Relaxed structures: amorphous SiO2/HfO2 with an oxide layer of 75% In and 25% Sc

Each slab has the added oxide between SiO2 below and HfO2 above. Learned potentials melted, quenched and relaxed it. DFT then relaxed only its middle, for up to 12 steps.

A slab (Hf24In6O108Sc2Si24), relaxed in r2SCAN:
164
Lattice="10.5 0 0 0 10.5 0 0 0 29" pbc="T T F"
O 7.376 3.233 5.06
O 6.539 0.26 5.469
Si 7.037 1.801 5.846
O 9.09 5.178 5.961
O 6.461 5.6 6.015
Si 7.638 4.477 6.101
O 8.537 1.467 6.373
O 10.352 9.984 6.43
O 4.227 7.091 6.474
O 6.605 8.215 6.533
O 5.668 2.308 6.585
O 0.634 2.072 6.654
O 10.481 7.232 6.689
Si 6.073 9.755 6.685
Si 5.798 6.813 6.844
O 4.453 9.65 6.822
Si 9.944 0.983 6.96
O 2.06 8.692 6.955
O 3.15 3.108 7.051
O 0.946 4.693 7.062
Si 10.15 5.696 7.086
Si 0.469 8.68 7.206
Si 3.575 8.362 7.292
Si 1.544 3.213 7.391
O 7.687 3.846 7.599
Si 4.573 2.698 7.711
O 6.627 10.364 8.101
O 5.784 6.479 8.451
O 9.738 0.863 8.56
O 5.279 3.87 8.626
O 9.519 5.755 8.579
O 4.537 1.378 8.667
O 0.088 8.867 8.788
O 3.736 7.984 8.881
O 1.504 2.949 8.979
Si 6.876 3.673 8.984
Si 5.978 0.838 9.233
O 7.01 2.113 9.407
Si 4.918 7.173 9.616
Si 10.368 10.29 9.567
O 7.466 4.717 10.031
Si 8.859 5.606 10.035
O 1.202 0.492 10.132
Si 1.655 2.073 10.398
O 8.398 7.128 10.414
O 5.955 8.2 10.356
O 5.828 0.323 10.742
O 4.437 6.11 10.731
O 9.292 10.111 10.747
O 3.084 1.877 11.116
O 9.744 4.948 11.168
Si 7.159 7.651 11.267
O 0.685 2.679 11.593
Si 6.061 1.037 12.201
O 6.566 6.506 12.247
Si 8.657 10.164 12.194
O 5.772 2.632 12.266
Si 4.93 6.241 12.288
O 7.764 8.755 12.322
O 7.666 0.87 12.515
In 3.158 0.593 12.722
O 4.266 7.589 12.85
In 8.842 4.483 12.919
O 4.735 4.899 13.14
O 5.089 0.262 13.211
Si 0.879 2.765 13.224
O 9.693 9.844 13.378
O 2.279 9.346 13.527
Si 5.713 3.644 13.558
O 1.438 1.307 13.715
O 1.77 3.93 13.842
O 9.399 6.216 13.778
O 9.879 2.912 13.915
O 7.182 4.107 13.955
Si 3.179 8.036 13.993
O 2.197 6.779 14.115
Hf 8.822 7.936 14.126
O 5.059 2.89 14.816
Sc 0.703 10.181 14.766
O 7.265 8.234 15.278
O 4.008 8.543 15.269
Hf 1.931 5.285 15.379
O 10.164 8.543 15.506
In 9.91 2.906 16.126
O 10.162 0.766 16.175
O 3.323 1.494 16.177
Si 4.248 2.817 16.215
O 0.101 4.86 16.184
Sc 5.549 9.057 16.258
O 6.881 0.192 16.385
O 3.406 4.229 16.363
In 8.604 9.542 16.488
O 2.299 6.756 16.738
O 5.26 2.562 17.546
O 8.703 2.394 17.831
O 5.331 7.713 17.848
O 1.173 2.429 17.931
O 8.28 7.776 17.887
In 10.258 6.06 18.04
O 8.399 5.086 18.105
O 1.416 10.164 18.132
O 4.955 10.299 18.056
In 3.085 0.96 18.15
Hf 6.679 1.032 18.233
O 5.191 5.149 18.192
Hf 3.372 6.114 18.221
O 8.564 10.389 18.391
Hf 10.317 1.033 18.523
O 1.593 5.156 18.469
Hf 6.831 6.346 18.532
O 10.433 7.736 19.31
O 3.199 7.707 19.444
O 3.331 2.499 19.538
Hf 5.041 3.656 19.59
Hf 8.547 3.656 19.618
Hf 5.017 8.92 19.612
O 6.77 2.478 19.681
Hf 1.502 3.594 19.654
Hf 8.567 8.805 19.672
Hf 1.555 8.904 19.694
O 10.213 2.379 20.002
O 6.799 7.689 20.018
O 6.689 10.227 19.985
O 3.408 4.947 20.115
O 10.192 4.908 20.096
O 6.825 4.98 20.133
O 3.299 10.155 20.119
O 10.312 10.145 20.16
O 1.539 3.777 21.765
O 5.033 3.777 21.764
O 8.536 3.782 21.759
O 1.533 9.028 21.762
O 5.042 9.029 21.76
O 8.532 9.03 21.763
O 8.536 1.058 21.947
O 1.535 1.053 21.962
O 5.038 1.053 21.956
O 1.538 6.303 21.958
O 5.036 6.305 21.954
O 8.535 6.305 21.955
Hf 3.287 5.188 22.25
Hf 6.785 5.189 22.245
Hf 10.285 5.191 22.245
Hf 3.285 10.44 22.245
Hf 6.788 10.438 22.245
Hf 10.283 10.44 22.246
Hf 1.536 2.526 23.35
Hf 5.038 2.522 23.347
Hf 8.536 2.524 23.341
Hf 1.536 7.774 23.346
Hf 5.037 7.774 23.345
Hf 8.535 7.775 23.346
O 3.285 3.816 23.724
O 6.784 3.815 23.715
O 10.284 3.818 23.717
O 3.286 9.067 23.714
O 6.785 9.066 23.721
O 10.281 9.067 23.718
O 3.287 1.375 23.773
O 6.79 1.373 23.77
O 10.281 1.376 23.773
O 3.288 6.626 23.773
O 6.784 6.624 23.772
O 10.285 6.626 23.771

A slab (Hf24In6O108Sc2Si24), relaxed in r2SCAN:
164
Lattice="10.5 0 0 0 10.5 0 0 0 29" pbc="T T F"
O 6.931 1.698 5.27
O 6.355 4.455 5.5
O 7.755 9.486 5.494
O 8.863 3.273 5.619
O 6.727 7.056 5.769
Si 7.271 3.165 5.914
O 9.401 7.14 5.857
Si 6.895 0.259 6.072
O 0.881 2.665 6.107
O 5.298 10.439 6.074
O 4.234 6.1 6.184
Si 8.002 7.991 6.156
Si 5.842 5.8 6.315
O 1.516 6.285 6.323
O 3.029 1.208 6.692
O 3.01 3.944 6.714
Si 10.006 3.238 6.756
Si 2.876 5.554 6.908
Si 10.464 6.344 6.863
Si 2.219 2.569 7.026
O 10.113 4.796 7.202
Si 4.367 0.51 7.277
O 7.133 3.147 7.527
O 7.339 0.576 7.63
O 8.03 8.326 7.741
O 6.109 5.636 7.902
O 9.803 2.257 8.075
O 5.075 1.674 8.18
O 4.183 9.731 8.24
O 10.271 7.116 8.287
Si 6.678 1.872 8.397
O 2.779 5.827 8.508
O 1.797 2.549 8.606
O 5.158 7.653 8.88
Si 8.895 7.682 8.945
Si 0.333 2.095 9.294
Si 4.008 6.545 9.421
Si 6.634 5.602 9.455
Si 4.365 8.894 9.595
O 7.815 6.724 9.706
O 0.492 0.559 9.777
O 7.374 1.845 9.853
O 9.299 8.913 9.889
O 7.472 4.325 10.01
O 5.113 5.575 10.171
O 3.26 7.803 10.221
O 9.919 2.954 10.392
Si 8.264 3.039 10.586
Si 10.264 9.921 10.702
O 4.907 9.836 10.809
O 0.921 8.954 11.338
O 0.873 6.155 11.497
O 9.469 0.125 11.867
O 8.016 2.704 12.155
Si 0.6 7.619 12.162
O 4.049 1.401 12.317
Si 4.694 10.426 12.315
O 5.318 3.746 12.366
O 2.603 3.581 12.482
O 9.524 7.684 12.639
O 8.359 5.211 12.686
In 7.85 0.757 12.775
Si 4.053 2.94 12.896
Hf 1.624 5.166 13.038
O 6.836 7.407 12.995
Si 8.332 6.725 13.112
O 3.739 9.446 13.191
O 6.049 10.426 13.227
O 1.531 7.441 13.489
In 6.946 3.944 13.579
O 1.553 10.494 14.309
O 3.042 5.636 14.424
O 4.154 3.002 14.547
Si 2.958 9.825 14.546
O 8.846 0.763 14.624
O 6.873 2.052 14.693
O 0.447 5.307 14.681
O 8.289 6.666 14.837
Hf 6.355 7.211 14.866
O 5.792 5.277 15.052
O 3.824 0.501 15.395
O 8.485 3.713 15.42
Hf 1.719 6.935 15.493
O 3.17 8.511 15.526
In 10.468 10.461 15.533
Sc 6.002 0.402 15.599
Si 8.428 2.068 15.608
O 6.809 8.985 15.629
Hf 4.037 4.541 15.807
O 0.359 8.483 15.91
Sc 9.461 5.373 16.01
O 10.038 1.897 16.407
O 2.554 2.987 16.524
Si 3.311 1.548 16.62
O 7.573 1.479 16.946
O 3.078 6.163 16.95
O 0.6 6.282 17.11
O 4.825 1.664 17.276
O 5.7 7.072 17.317
O 2.108 0.734 17.43
O 8.901 9.596 17.356
O 5.41 9.752 17.413
O 8.633 6.904 17.543
In 3.883 8.238 17.568
O 5.013 4.387 17.668
Hf 7.148 8.558 17.755
Hf 0.699 2.857 17.862
In 6.529 2.989 17.897
O 9.645 4.241 17.911
Hf 10.361 8.205 17.855
O 1.892 8.346 18.238
O 1.796 4.174 18.814
Hf 1.896 6.06 18.833
Hf 5.512 5.836 19.011
Hf 5.24 0.404 19.148
In 8.806 0.475 19.074
O 7.125 4.527 19.136
Hf 8.783 5.624 19.138
O 0.078 9.696 19.269
O 7.045 9.717 19.331
Hf 2.031 10.328 19.296
O 0.089 1.82 19.428
O 3.83 9.436 19.391
O 6.942 1.758 19.542
O 3.725 6.697 19.509
O 7.118 7.029 19.546
O 3.532 1.471 19.635
O 0.028 6.805 19.552
O 1.846 0.525 21.228
O 5.349 0.526 21.227
O 8.844 0.52 21.225
O 1.841 5.774 21.226
O 5.347 5.776 21.223
O 8.85 5.769 21.224
O 8.846 3.045 21.42
O 1.847 3.05 21.416
O 5.346 3.052 21.414
O 1.847 8.3 21.417
O 5.346 8.302 21.415
O 8.848 8.297 21.417
Hf 0.097 1.932 21.709
Hf 3.596 1.935 21.709
Hf 7.095 1.932 21.71
Hf 0.096 7.18 21.71
Hf 3.595 7.186 21.706
Hf 7.095 7.184 21.705
Hf 1.846 4.518 22.808
Hf 5.346 4.519 22.805
Hf 8.847 4.517 22.808
Hf 1.847 9.767 22.809
Hf 5.347 9.768 22.808
Hf 8.846 9.766 22.808
O 0.094 0.557 23.18
O 3.597 0.56 23.18
O 7.097 0.559 23.184
O 0.098 3.367 23.235
O 3.597 3.369 23.234
O 7.093 3.37 23.235
O 0.094 5.808 23.185
O 3.595 5.81 23.176
O 7.096 5.811 23.176
O 0.097 8.617 23.236
O 3.597 8.618 23.236
O 7.095 8.618 23.231

A slab (Hf24In6O108Sc2Si24), relaxed in r2SCAN:
164
Lattice="10.5 0 0 0 10.5 0 0 0 29" pbc="T T F"
O 0.493 5.216 5.274
O 2.573 7.153 5.462
O 10.473 7.84 5.717
O 10.097 2.412 5.877
Si 1.056 6.641 5.899
O 5.292 7.533 5.981
O 3.752 9.564 6.014
O 7.954 8.522 6.127
Si 0.107 3.94 6.266
O 7.368 5.939 6.341
Si 3.743 7.962 6.314
O 5.491 1.182 6.48
Si 6.806 7.455 6.597
O 10.063 10.273 6.604
Si 9.496 8.738 6.669
O 2.925 1.389 6.753
Si 4.159 0.345 6.906
O 8.011 1.134 7.014
Si 9.605 1.288 6.986
O 1.523 3.655 6.97
O 6.892 3.44 7.134
O 9.396 4.462 7.203
Si 6.64 1.864 7.411
Si 7.82 4.749 7.367
O 1.114 6.364 7.491
Si 2.595 2.684 7.643
O 3.295 7.754 7.878
O 3.906 3.559 7.962
O 6.683 7.696 8.209
O 9.544 8.254 8.23
O 5.128 5.672 8.43
O 4.412 10.347 8.442
O 10.08 1.79 8.479
Si 2.109 6.927 8.623
O 7.615 5.301 8.885
O 6.284 1.548 8.977
O 2.072 2.208 9.079
Si 4.027 4.717 9.083
Si 6.416 6.373 9.093
O 8.03 10.196 9.324
O 2.712 5.623 9.367
Si 9.305 9.238 9.508
Si 0.703 1.407 9.59
O 1.405 7.903 9.695
O 0.249 10.169 9.755
Si 4.178 9.91 9.975
O 2.649 0.01 10.222
Si 6.929 0.587 10.189
O 4.443 4.023 10.455
O 6.449 6.967 10.617
Si 1.742 9.184 10.635
O 8.998 8.239 10.708
O 3.696 8.465 10.678
O 5.568 10.263 10.689
O 0.364 1.958 11.033
Si 7.83 7.403 11.488
O 7.629 0.954 11.565
O 8.491 5.975 11.787
O 2.182 3.63 11.931
Si 3.792 3.853 11.941
O 1.398 9.167 12.16
Si 0.792 2.897 12.305
O 4.452 2.5 12.499
O 10.165 4.034 12.52
In 4.124 7.516 12.501
O 4.116 5.248 12.686
O 7.384 8.274 12.748
Si 9.606 5.515 12.851
O 0.3 6.604 12.882
In 7.651 10.364 13.412
O 3.519 0.216 13.574
O 0.892 1.894 13.562
Si 4.459 1.493 13.802
Sc 1.537 10.378 13.8
O 2.666 7.118 13.92
O 6.072 1.178 14.063
Si 1.073 7.158 14.213
O 5.286 7.361 14.158
O 8.84 5.53 14.261
O 9.474 0.154 14.355
Sc 4.261 5.622 14.7
O 0.653 8.657 14.715
In 7.141 6.897 14.924
O 6.053 4.859 14.992
O 4.164 2.507 15.065
In 6.511 2.884 15.286
O 8.672 3.006 15.378
O 0.687 6.16 15.431
Hf 10.194 1.707 15.472
O 7.556 9.09 15.626
O 1.6 0.537 15.759
O 0.708 3.315 16.065
Hf 9.563 4.819 16.127
O 3.073 5.081 16.197
In 9.557 9.212 16.177
In 2.721 3.062 16.478
O 8.15 6.271 16.615
O 2.871 8.038 16.873
O 6.528 1.571 16.96
O 9.906 0.704 17.207
Hf 2.396 9.876 17.24
Hf 1.92 6.382 17.339
O 4.236 0.019 17.378
O 5.71 7.893 17.368
O 0.295 8.278 17.603
O 0.222 5.304 17.704
Hf 6.278 9.715 17.689
O 5.988 4.615 17.926
O 8.645 3.887 17.968
O 3.555 2.79 18.339
Hf 6.821 6.511 18.259
Hf 7.034 2.753 18.406
O 7.988 8.717 18.378
O 2.87 5.616 18.858
O 2.266 0.29 19.018
O 8.12 1.413 19.242
Hf 4.09 1.034 19.299
Hf 9.998 1.119 19.259
Hf 9.662 8.031 19.348
Hf 4.45 4.637 19.354
Hf 9.856 4.757 19.405
O 8.432 6.289 19.437
O 5.659 10.232 19.513
O 5.54 2.768 19.827
O 0.28 2.903 19.782
O 5.603 6.228 19.847
O 0.406 6.478 19.879
O 0.003 9.81 19.875
O 4.355 1.112 21.489
O 9.606 1.109 21.485
O 4.355 4.616 21.491
O 9.607 4.61 21.481
O 4.355 8.112 21.492
O 9.604 8.109 21.482
O 1.635 1.108 21.689
O 6.885 1.108 21.675
O 1.637 4.607 21.685
O 6.886 4.608 21.677
O 1.636 8.11 21.687
O 6.882 8.106 21.683
Hf 0.523 2.858 21.97
Hf 5.77 2.858 21.966
Hf 0.523 6.358 21.967
Hf 5.768 6.356 21.974
Hf 0.522 9.857 21.97
Hf 5.77 9.858 21.969
Hf 3.109 1.108 23.077
Hf 8.356 1.106 23.067
Hf 3.108 4.608 23.078
Hf 8.358 4.606 23.066
Hf 3.108 8.108 23.079
Hf 8.359 8.105 23.068
O 4.405 2.861 23.443
O 9.654 2.861 23.441
O 9.654 6.356 23.438
O 4.407 9.861 23.447
O 9.655 9.854 23.441
O 1.963 2.858 23.502
O 7.212 2.856 23.49
O 1.962 6.359 23.498
O 4.405 6.359 23.453
O 7.213 6.354 23.496
O 1.964 9.859 23.501
O 7.214 9.859 23.491

A slab (Hf24In6O108Sc2Si24), relaxed in r2SCAN:
164
Lattice="10.5 0 0 0 10.5 0 0 0 29" pbc="T T F"
O 1.396 0.926 5.249
O 4.021 1.155 5.291
O 2.792 8.955 5.296
O 6.609 2.054 5.445
O 0.823 3.657 5.555
Si 2.76 0.124 5.709
O 9.337 1.757 5.697
O 4.261 6.503 5.746
O 4.731 3.863 5.819
Si 0.438 2.083 5.939
Si 5.057 2.26 5.977
O 1.676 6.366 6.144
Si 2.963 7.455 6.127
Si 7.914 2.068 6.45
O 9.622 5.495 6.356
Si 0.707 5.04 6.493
Si 5.08 5.308 6.544
O 6.716 5.609 6.557
Si 8.201 5.135 7.126
O 8.079 3.522 7.154
O 2.84 0.066 7.329
O 0.707 1.94 7.521
O 7.493 1.018 7.64
O 5.08 1.998 7.59
O 3.342 8.028 7.604
O 5.368 9.921 7.903
O 1.086 4.467 8.005
O 4.499 5.243 8.074
Si 3.788 9.513 8.097
Si 6.01 0.874 8.319
O 8.447 5.785 8.583
Si 0.792 3.009 8.724
O 8.711 8.399 9.094
Si 3.846 5.86 9.438
O 2.458 6.687 9.409
O 0.938 8.818 9.353
O 2.073 2.641 9.697
O 10.008 3.076 9.716
Si 8.526 6.878 9.743
O 3.426 9.337 9.671
O 5.914 1.088 9.925
O 4.933 6.918 9.983
Si 2.282 8.181 10.04
Si 10.022 8.612 10.067
O 3.515 4.66 10.469
O 9.91 7.041 10.618
O 6.373 9.146 10.594
O 7.319 6.72 10.787
Si 2.536 3.501 11.015
Si 5.984 7.603 10.986
O 9.755 9.795 11.122
Si 5.998 0.078 11.193
Si 10.082 3.247 11.342
O 2.195 8.017 11.62
O 1.067 3.842 11.707
O 9.807 1.763 12.035
O 8.787 4.014 11.95
O 3.484 2.852 12.19
O 4.687 10.389 12.219
Si 10.371 0.236 12.281
O 6.938 0.786 12.333
O 1.442 0.314 12.384
O 5.406 7.691 12.459
In 2.811 9.435 12.889
In 7.738 2.641 13.001
O 4.903 4.896 13.301
Si 4.32 3.44 13.467
O 9.687 10.216 13.668
O 5.648 2.444 13.811
Hf 5.391 0.418 14.024
Sc 5.12 6.671 14.034
O 3.43 0.818 14.392
O 3.583 8.208 14.394
O 7.141 6.851 14.467
O 7.157 9.987 14.601
Si 8.649 0.163 14.793
O 8.52 1.814 14.809
O 3.399 3.368 14.808
O 9.79 7.252 14.948
O 8.803 4.691 15.141
Si 8.518 6.295 15.176
Si 2.703 1.981 15.314
O 1.104 2.123 15.319
In 9.954 3.176 15.955
O 5.039 9.844 15.981
In 6.722 8.413 16.098
O 1.612 9.557 16.107
O 9.052 10.077 16.237
O 5.005 6.871 16.269
Sc 0.043 8.303 16.42
Hf 3.268 8.383 16.353
O 1.798 7.001 16.634
O 8.041 6.788 16.726
O 3.168 1.654 16.863
O 10.07 1.812 17.643
In 1.456 0.565 17.708
In 4.918 0.636 17.705
O 10.48 4.411 17.821
O 6.825 1.562 17.863
O 6.779 4.464 17.998
O 3.225 4.553 18.035
Hf 5.006 5.691 18.011
O 7.041 9.412 17.96
O 3.3 9.742 18.091
Hf 8.553 0.459 18.219
O 10.188 6.968 18.205
O 10.34 9.63 18.236
Hf 1.532 5.909 18.301
O 3.675 7.134 18.507
Hf 8.321 6.004 18.595
O 6.398 6.874 18.868
O 1.628 2.119 19.259
O 4.806 2.096 19.285
Hf 6.705 3.037 19.392
Hf 10.324 3.154 19.419
O 8.545 2.118 19.577
Hf 3.242 3.329 19.659
O 1.559 7.32 19.779
Hf 10.358 8.404 19.795
Hf 3.169 8.638 19.783
Hf 6.861 8.596 19.78
O 1.475 4.575 20.042
O 5.017 4.566 19.995
O 8.645 4.587 19.992
O 8.544 7.453 19.988
O 5.045 9.472 20.113
O 1.54 9.804 20.139
O 8.476 9.966 20.052
O 3.292 1.137 21.691
O 6.782 1.138 21.692
O 10.282 1.137 21.689
O 3.29 6.386 21.69
O 6.784 6.388 21.69
O 10.286 6.388 21.689
O 3.288 3.856 21.88
O 6.79 3.858 21.882
O 10.286 3.857 21.878
O 3.286 9.108 21.889
O 6.78 9.107 21.891
O 10.282 9.109 21.892
Hf 1.538 4.971 22.167
Hf 5.039 4.974 22.167
Hf 8.538 4.972 22.168
Hf 1.534 10.219 22.173
Hf 5.034 10.224 22.178
Hf 8.531 10.221 22.175
Hf 3.286 2.385 23.274
Hf 6.786 2.386 23.276
Hf 10.284 2.385 23.272
Hf 3.284 7.632 23.278
Hf 6.781 7.632 23.279
Hf 10.283 7.631 23.278
O 1.534 1.085 23.645
O 8.531 1.086 23.648
O 1.534 6.332 23.645
O 5.035 6.334 23.649
O 8.535 6.334 23.647
O 5.035 1.089 23.655
O 1.535 3.527 23.692
O 5.037 3.532 23.693
O 8.539 3.53 23.698
O 1.534 8.775 23.701
O 5.031 8.779 23.707
O 8.53 8.776 23.703

A slab (Hf24In6O108Sc2Si24), relaxed in r2SCAN:
164
Lattice="10.5 0 0 0 10.5 0 0 0 29" pbc="T T F"
O 1.267 0.123 5.255
O 6.557 0.323 5.449
O 2.345 2.781 5.427
O 0.49 7.967 5.359
O 9.202 10.196 5.496
O 3.813 0.568 5.567
O 9.549 5.747 5.748
Si 0.176 9.542 5.827
Si 2.338 1.19 5.884
O 1.743 5.409 5.912
O 5.148 8.707 5.856
O 7.135 4.186 6.073
O 4.388 4.452 6.14
Si 0.481 6.482 6.145
Si 5.132 10.328 6.112
O 7.004 6.656 6.168
Si 2.765 4.144 6.282
Si 8.097 5.47 6.449
Si 7.849 10.387 6.38
Si 6.256 7.944 6.787
Si 5.749 4.013 6.963
O 7.51 8.94 7.051
O 0.181 9.492 7.441
O 1.971 1.234 7.468
O 5.652 2.505 7.517
O 7.8 0.941 7.642
O 5.297 0.058 7.738
O 0.517 6.892 7.719
O 2.685 3.723 7.852
O 8.501 5.274 8.024
O 5.387 7.601 8.118
Si 6.307 1.23 8.289
O 5.978 4.854 8.354
Si 0.326 8.301 8.509
Si 2.272 2.344 8.598
Si 7.302 5.238 9.203
O 9.501 8.442 9.413
O 0.878 2.294 9.457
O 1.624 8.292 9.515
O 3.456 2.068 9.671
Si 5.375 7.428 9.721
O 6.436 1.494 9.847
O 6.735 6.547 10.014
O 3.87 6.839 10.116
O 7.741 4.228 10.374
O 5.436 8.731 10.634
Si 2.506 7.532 10.662
O 10.453 0.037 10.788
Si 0.308 1.657 10.846
Si 9.617 9.15 10.856
In 5.91 0.081 11.075
O 9.439 2.458 11.114
O 8.09 9.469 11.36
Si 8.827 3.898 11.531
O 9.836 5.195 11.549
O 1.63 6.419 11.481
In 3.229 2.514 11.634
O 2.819 8.703 11.753
O 10.116 7.97 11.85
O 4.127 0.567 12.133
O 1.337 1.95 12.052
Si 0.145 6.458 12.168
O 3.833 4.051 12.831
Si 3.424 9.747 12.771
O 6.836 0.373 13.011
O 8.275 3.66 13.027
Si 7.802 9.536 12.968
O 6.992 8.185 13.413
O 9.154 9.848 13.716
O 5.109 6.249 13.819
O 0.05 6.342 13.793
O 4.541 9.007 13.762
O 2.284 10.271 13.788
In 7.443 2.139 14.062
Si 4.638 4.679 14.054
Si 5.591 7.761 14.122
O 5.899 3.644 14.42
Si 2.24 10.496 15.369
O 3.868 4.558 15.548
O 6.062 1.025 15.567
Hf 9.921 6.103 15.643
In 9.542 10.117 15.638
O 0.823 0.707 15.721
O 8.764 1.638 15.679
O 5.718 8.082 15.712
O 3.4 1.009 15.954
O 8.544 4.786 15.994
In 5.057 2.77 16.09
O 0.788 4.651 16.088
O 9.134 8.075 16.088
O 2.746 9.067 16.057
Hf 5.086 9.922 16.136
Sc 10.432 2.797 16.161
In 2.605 4.67 17.317
O 6.619 9.789 17.646
O 1.341 2.697 17.745
O 3.89 2.942 17.794
O 9.296 3.004 17.844
O 6.613 3.094 17.762
O 9.546 6.358 17.79
O 1.829 6.611 17.788
O 9.183 10.13 17.785
O 6.958 6.506 17.919
O 4.108 10.12 17.949
Hf 8.144 4.754 18.041
Hf 8.234 8.173 17.953
Sc 8.064 1.349 18.101
Hf 2.669 8.415 18.088
O 1.498 10.09 18.098
Hf 2.8 1.262 18.316
O 4.368 5.016 18.974
O 4.337 8.015 19.137
Hf 0.163 3.033 19.449
Hf 5.331 3.172 19.366
Hf 0.36 6.408 19.385
Hf 5.618 6.5 19.421
Hf 5.572 10.028 19.415
O 9.573 8.226 19.464
Hf 0.031 10.065 19.457
O 9.503 4.759 19.632
O 6.824 1.173 19.75
O 9.511 1.302 19.652
O 4.308 1.353 19.685
O 1.539 4.713 19.795
O 1.564 1.331 19.931
O 6.797 4.698 19.857
O 1.583 8.223 19.853
O 6.847 8.344 19.856
O 0.428 3.009 21.517
O 5.674 3.015 21.523
O 0.42 6.513 21.521
O 5.672 6.509 21.508
O 0.421 10.003 21.523
O 5.675 10.004 21.516
O 2.952 3.007 21.716
O 8.201 3.011 21.711
O 2.946 6.508 21.709
O 8.199 6.511 21.72
O 2.949 10.007 21.711
O 8.2 10.012 21.724
Hf 1.837 1.257 22.002
Hf 7.088 1.261 22.006
Hf 1.836 4.758 22
Hf 7.085 4.761 22.001
Hf 1.831 8.258 22.005
Hf 7.087 8.26 22.001
Hf 4.42 3.008 23.105
Hf 9.672 3.011 23.1
Hf 4.422 6.508 23.093
Hf 9.67 6.51 23.108
Hf 4.42 10.005 23.098
Hf 9.672 10.009 23.11
O 0.465 1.26 23.473
O 3.274 1.256 23.529
O 5.714 1.258 23.474
O 8.525 1.267 23.535
O 0.465 4.761 23.473
O 3.274 4.759 23.526
O 5.714 4.765 23.473
O 8.523 4.758 23.53
O 0.464 8.26 23.483
O 3.273 8.258 23.525
O 5.713 8.255 23.469
O 8.522 8.261 23.535

A slab (Hf24In6O108Sc2Si24), relaxed in r2SCAN:
164
Lattice="10.5 0 0 0 10.5 0 0 0 29" pbc="T T F"
O 7.506 3.908 5.153
O 5.923 6.235 5.343
O 10.264 2.8 5.431
Si 8.931 3.667 5.939
Si 6.281 4.722 5.915
O 4.933 3.802 5.986
O 3.517 6.931 5.972
O 5.306 8.948 5.985
O 1.143 0.468 6.061
O 2.437 2.69 6.067
O 9.44 5.187 6.249
Si 5.055 7.336 6.209
O 4.754 1.205 6.279
Si 0.943 2.064 6.346
O 1.452 8.335 6.467
Si 3.985 2.627 6.616
O 1.377 5.684 6.792
Si 4.836 10.209 6.943
Si 2.263 7.018 6.975
Si 1.723 9.815 7.046
O 8.547 2.899 7.322
O 6.855 5.044 7.404
O 3.308 9.922 7.371
Si 10.419 5.594 7.471
O 5.298 7.05 7.796
O 0.447 2.175 7.916
O 3.798 2.827 8.22
O 10.167 6.987 8.247
O 5.816 10.239 8.249
Si 6.586 6.3 8.388
Si 9.658 3 8.501
O 7.691 7.498 8.453
O 1.031 9.946 8.467
O 2.628 7.058 8.556
O 10.247 4.505 8.653
Si 9.088 7.581 9.287
Si 4.537 2.437 9.629
O 6.165 2.658 9.611
O 8.934 2.276 9.728
Si 5.051 9.999 9.734
O 4.107 8.681 9.826
O 4.194 0.873 9.883
O 6.293 5.868 9.917
O 9.581 9.017 9.871
Si 2.877 7.652 10.029
Si 0.628 9.586 9.973
Si 7.545 2.641 10.509
O 8.833 6.532 10.499
O 1.506 8.347 10.488
O 3.869 3.276 10.844
O 1.07 0.255 11.014
O 7.893 4.147 11.011
Si 7.516 5.694 10.954
O 5.952 9.849 11.088
O 3.01 6.572 11.249
O 7.411 1.702 11.768
O 3.584 10.08 12.223
Si 2.102 0.281 12.315
Si 3.188 3.246 12.319
O 2.127 4.452 12.525
Si 2.059 6.087 12.506
O 7.319 6.141 12.468
O 0.482 6.435 12.498
Si 5.175 9.84 12.547
O 2.385 1.87 12.561
In 9.305 5.692 13.329
O 5.241 8.433 13.336
O 4.366 3.562 13.396
O 1.371 9.956 13.49
O 5.737 0.491 13.559
In 7.194 2.22 13.671
O 2.687 6.63 13.946
O 8.526 3.923 14.073
In 6.388 7.006 14.105
O 8.424 7.195 14.651
O 8.887 1.511 14.766
In 2.288 8.712 14.812
Si 4.891 3.949 14.899
O 5.814 5.264 14.928
O 5.833 2.635 15.256
O 3.104 1.23 15.396
O 10.482 5.059 15.417
In 5.094 0.494 15.57
In 9.051 10.203 15.615
Hf 9.589 3.206 15.685
Sc 1.913 5.641 15.657
O 0.984 7.424 15.825
O 3.647 4.266 15.953
O 7.043 9.973 16.037
O 0.863 2.446 16.097
O 3.819 9.277 16.108
O 0.691 10.292 16.05
Si 1.744 1.105 16.182
Sc 9.599 6.876 16.177
O 9.196 8.656 17.173
O 8.638 3.148 17.421
O 2.306 5.765 17.693
O 8.694 5.877 17.703
O 5.408 0.548 17.791
O 2.055 0.742 17.809
O 9.071 0.49 17.907
O 5.594 3.263 17.923
O 5.614 5.774 17.919
O 5.578 8.531 18.001
Hf 3.968 4.566 18.053
O 2.031 8.6 18.067
Hf 7.246 9.688 18.089
Hf 7.239 4.403 18.234
Hf 3.823 9.535 18.204
Hf 0.318 9.667 18.164
O 3.53 2.951 19.228
O 0.272 2.873 19.325
Hf 5.482 1.804 19.369
Hf 9.057 1.887 19.358
Hf 1.996 6.945 19.367
Hf 5.62 7.102 19.438
O 0.1 8.131 19.431
O 7.534 8.136 19.425
Hf 1.906 1.848 19.538
Hf 9.114 6.796 19.469
O 7.349 2.953 19.675
O 3.807 8.081 19.665
O 7.157 0.41 19.776
O 3.799 5.599 19.85
O 0.333 0.335 19.868
O 3.793 0.414 19.862
O 7.302 5.603 19.912
O 0.332 5.696 19.91
O 2.036 1.525 21.54
O 5.537 1.529 21.54
O 9.037 1.524 21.541
O 2.035 6.773 21.524
O 5.533 6.777 21.523
O 9.039 6.773 21.527
O 2.036 4.243 21.725
O 5.538 4.248 21.727
O 9.04 4.243 21.723
O 2.036 9.498 21.731
O 5.538 9.502 21.735
O 9.036 9.498 21.731
Hf 0.286 0.112 22.023
Hf 3.787 0.112 22.022
Hf 7.288 0.113 22.024
Hf 0.289 5.36 22.006
Hf 3.786 5.359 22.006
Hf 7.29 5.359 22.004
Hf 2.037 2.775 23.122
Hf 5.538 2.777 23.122
Hf 9.039 2.777 23.122
Hf 2.035 8.019 23.113
Hf 5.536 8.02 23.113
Hf 9.036 8.021 23.114
O 0.29 1.478 23.499
O 3.788 1.478 23.498
O 7.288 1.48 23.499
O 0.287 3.922 23.541
O 3.786 3.92 23.538
O 7.29 3.922 23.537
O 0.29 6.723 23.483
O 3.785 6.722 23.481
O 7.285 6.725 23.477
O 0.284 9.165 23.544
O 3.785 9.164 23.543
O 7.287 9.165 23.546
